Relaxed surfaces of Ga2AlAsTe3 (Cm)

Miller indices refer to the conventional cell with roughly a = 8.4 Å, b = 8.4 Å, c = 5.9 Å, beta = 90.2°. A slab's termination, or an adsorbate's site, needn't be the most stable one. Unless it was free, the lattice is the bulk crystal's, which may come from another functional.

A (010) slab (4 Al, 4 As, 8 Ga and 12 Te atoms), relaxed in r2SCAN:
28
Lattice="5.8551 0 0 -0.1353 8.3591 0 0 0 31.0998" pbc="T T F"
Te 0.906 8.193 7.017
Ga 2.866 8.03 8.563
Te 4.293 1.97 9.205
As 4.232 6.157 9.255
Al 5.665 8.131 9.383
Te 1.275 4.068 11.185
Ga 2.944 6.176 11.307
Ga 3.05 2.062 11.549
Te 1.28 8.272 11.589
Al 5.712 3.964 13.447
As 4.526 1.832 13.462
Te 4.431 6.287 13.507
Ga 3.026 2.024 15.362
Te 1.263 8.249 15.425
Te 1.331 4.07 15.675
Ga 2.958 6.204 15.738
Te 4.499 2.107 17.593
As 4.459 6.012 17.638
Al 5.644 8.143 17.653
Te 1.348 4.093 19.511
Ga 2.983 6.242 19.55
Ga 3.011 1.997 19.792
Te 1.208 8.248 19.915
Al 5.732 3.952 21.717
As 4.3 1.977 21.845
Te 4.225 6.149 21.895
Ga 2.934 3.85 22.537
Te 0.973 4.013 24.083

A (11-1) slab (4 Al, 4 As, 8 Ga and 12 Te atoms), relaxed in r2SCAN with the first 14 atoms held:
28
Lattice="5.8809 0 0 0.1288 8.3452 0 0 0 31.0558" pbc="T T F"
Al 3.029 2.033 11.54
Te 1.417 4.158 11.55
As 4.546 2.26 13.45
Ga 5.718 0.124 13.462
Te 4.594 6.105 13.466
Ga 3.045 2.049 15.357
Te 1.416 4.179 15.381
Te 1.35 0.003 15.675
Al 3.091 6.224 15.666
Te 4.527 1.95 17.592
Ga 5.779 4.314 17.588
As 4.608 6.451 17.575
Te 1.349 0.025 19.506
Ga 3.106 6.239 19.483
Te 1.066 4.212 7.043
Al 2.827 4.298 8.841
Te 4.265 2.064 9.219
As 4.256 6.252 9.197
Ga 5.727 4.334 9.313
Te 1.276 0.024 11.204
Ga 3.097 6.304 11.304
Al 3.006 2.099 19.766
Te 1.357 4.211 19.846
Ga 5.743 0.187 21.718
As 4.267 2.13 21.846
Te 4.342 6.32 21.838
Ga 2.913 0.244 22.522
Te 0.967 0.057 24.084

A (021) slab (4 Al, 4 As, 8 Ga and 12 Te atoms), relaxed in r2SCAN with the first 8 atoms held:
28
Lattice="8.2508 0 0 -4.1112 7.2634 0 0 0 27.5104" pbc="T T F"
Te 8.233 0.004 12.671
Te -1.926 3.715 12.913
Te 1.905 3.719 12.91
As 0.012 7.066 12.93
Ga 2.215 1.157 13.612
Al 6.032 1.171 13.624
Ga 4.116 4.884 13.887
Te -0.022 4.818 16.049
Ga 0.001 4.8 8.462
Te 4.105 2.429 9.179
As -0.002 2.529 9.256
Te -2.107 6.137 9.306
Te 2.112 6.135 9.325
Ga -1.993 3.586 10.301
Al 1.984 3.608 10.3
Ga 4.102 0.101 10.546
Te 2.2 1.247 16.283
Te 6 1.255 16.277
As 4.117 4.632 16.282
Ga 2.229 5.957 17.039
Al -2.235 5.966 17.055
Ga -0.022 2.401 17.181
As -0.007 2.172 19.608
Te -2.108 6.105 19.641
Te 2.085 6.102 19.631
Ga -2.013 3.569 19.808
Al 2.018 3.568 19.783
Te 4.123 2.204 20.398

A (021) slab (4 Al, 4 As, 8 Ga and 12 Te atoms), relaxed in r2SCAN with the first 8 atoms held:
28
Lattice="8.2508 0 0 -4.1112 7.2634 0 0 0 27.5104" pbc="T T F"
Te 8.233 0.004 12.671
Te -1.926 3.715 12.913
Te 1.905 3.719 12.91
As 0.012 7.066 12.93
Ga 2.215 1.157 13.612
Al 6.032 1.171 13.624
Ga 4.116 4.884 13.887
Te -0.022 4.818 16.049
Ga 0.006 4.792 8.407
Te 4.109 2.428 9.182
As 0.002 2.52 9.247
Te -2.104 6.131 9.303
Te 2.117 6.136 9.316
Ga -1.979 3.581 10.301
Al 1.98 3.61 10.298
Ga 4.107 0.091 10.545
Te 2.21 1.256 16.275
Te 5.986 1.257 16.275
As 4.125 4.631 16.279
Al -2.231 5.975 17.066
Ga 2.232 5.958 17.054
Ga -0.026 2.397 17.182
As -0.021 2.174 19.61
Te -2.13 6.134 19.65
Te 2.076 6.114 19.643
Ga -2.021 3.59 19.772
Al 1.998 3.578 19.75
Te 4.111 2.17 20.188
